Relaxed structures from a DFT study of an adlayer of CH2CHCHCH2 on Rh(111)

They can include metastable forms and reference structures, such as a clean host or a free molecule. Learned potentials proposed many of the starting structures, and made any amorphous part.

A slab (C20H30Rh64), relaxed in rev-vdW-DF2 with the first 32 atoms held:
114
Lattice="10.7803 0 0 -5.3901 9.336 0 0 0 25" pbc="T T F"
Rh 0 1.556 6
Rh 2.695 1.556 6
Rh 5.39 1.556 6
Rh 8.085 1.556 6
Rh -1.347 3.89 6
Rh 1.347 3.89 6
Rh 4.043 3.89 6
Rh 6.738 3.89 6
Rh -2.695 6.224 6
Rh 0 6.224 6
Rh 2.695 6.224 6
Rh 5.39 6.224 6
Rh -4.043 8.558 6
Rh -1.348 8.558 6
Rh 1.348 8.558 6
Rh 4.043 8.558 6
Rh 1.347 0.778 8.2
Rh 4.043 0.778 8.2
Rh 6.738 0.778 8.2
Rh 9.433 0.778 8.2
Rh 0 3.112 8.2
Rh 2.695 3.112 8.2
Rh 5.39 3.112 8.2
Rh 8.085 3.112 8.2
Rh -1.347 5.446 8.2
Rh 1.347 5.446 8.2
Rh 4.043 5.446 8.2
Rh 6.738 5.446 8.2
Rh -2.695 7.78 8.2
Rh 0 7.78 8.2
Rh 2.695 7.78 8.2
Rh 5.39 7.78 8.2
Rh 4.059 7.017 10.349
Rh 0.011 0.003 10.363
Rh 2.699 0.015 10.405
Rh 5.368 0.006 10.358
Rh 8.07 0.011 10.357
Rh 1.338 2.323 10.389
Rh 4.043 2.341 10.375
Rh 9.417 2.333 10.386
Rh 6.739 2.351 10.429
Rh -0.018 4.674 10.385
Rh 2.692 4.669 10.361
Rh 5.4 4.669 10.411
Rh 8.084 4.652 10.403
Rh -4.034 6.992 10.379
Rh -1.367 7.002 10.401
Rh 1.323 7.006 10.357
Rh 1.343 3.917 12.475
Rh 2.686 6.254 12.489
Rh 4.012 8.529 12.537
Rh -4.023 8.572 12.504
Rh 1.313 8.578 12.466
Rh -0.013 1.539 12.575
Rh 5.355 1.536 12.552
Rh 8.032 1.549 12.617
Rh -1.288 3.881 12.614
Rh 3.996 3.938 12.563
Rh -2.739 6.185 12.605
Rh 0.041 6.246 12.639
Rh 6.674 3.92 12.68
Rh 5.411 6.28 12.658
Rh -1.336 8.497 12.652
Rh 2.709 1.577 12.753
H 2.792 6.484 14.323
C 3.551 7.343 14.267
C 9.416 1.007 14.629
C 4.996 1.533 14.602
C -0.323 1.97 14.635
C -0.563 3.415 14.595
H 7.752 3.549 14.593
C 3.453 3.938 14.593
C -3.062 5.666 14.616
C 4.894 6.87 14.648
C 8.006 1.204 14.7
C 2.802 2.646 14.735
C -1.01 7.847 14.664
C 3.55 1.443 14.767
H 5.392 2.516 14.821
H 0.352 3.98 14.836
C 7.064 4.375 14.803
H -0.568 5.714 14.781
C -0.105 6.703 14.772
H -4.369 8.509 14.794
H 9.779 0.013 14.852
H 7.445 0.295 14.941
H 2.795 4.759 14.88
H 3.049 8.075 14.912
H -2.049 5.641 15.023
H -2.031 7.662 15.008
H 5.595 0.759 15.073
H 0.591 1.577 15.09
H 4.426 4.033 15.084
H -3.598 6.491 15.087
H 3.106 0.565 15.242
H 1.812 2.654 15.177
H 4.899 5.9 15.166
H -0.601 8.717 15.164
H 7.635 2.06 15.26
H -1.377 3.764 15.251
C 5.724 7.873 15.391
C 0.95 6.705 15.785
H 1.512 5.767 15.872
C 6.416 4.13 16.101
H 5.991 3.139 16.288
C 1.215 7.654 16.705
C 5.652 8.095 16.709
H 0.67 8.598 16.757
H 6.943 5.927 17.141
C 6.467 4.947 17.172
H -4.521 8.864 17.192
H 4.979 7.517 17.349
H 1.981 7.492 17.464
H 6.053 4.625 18.129
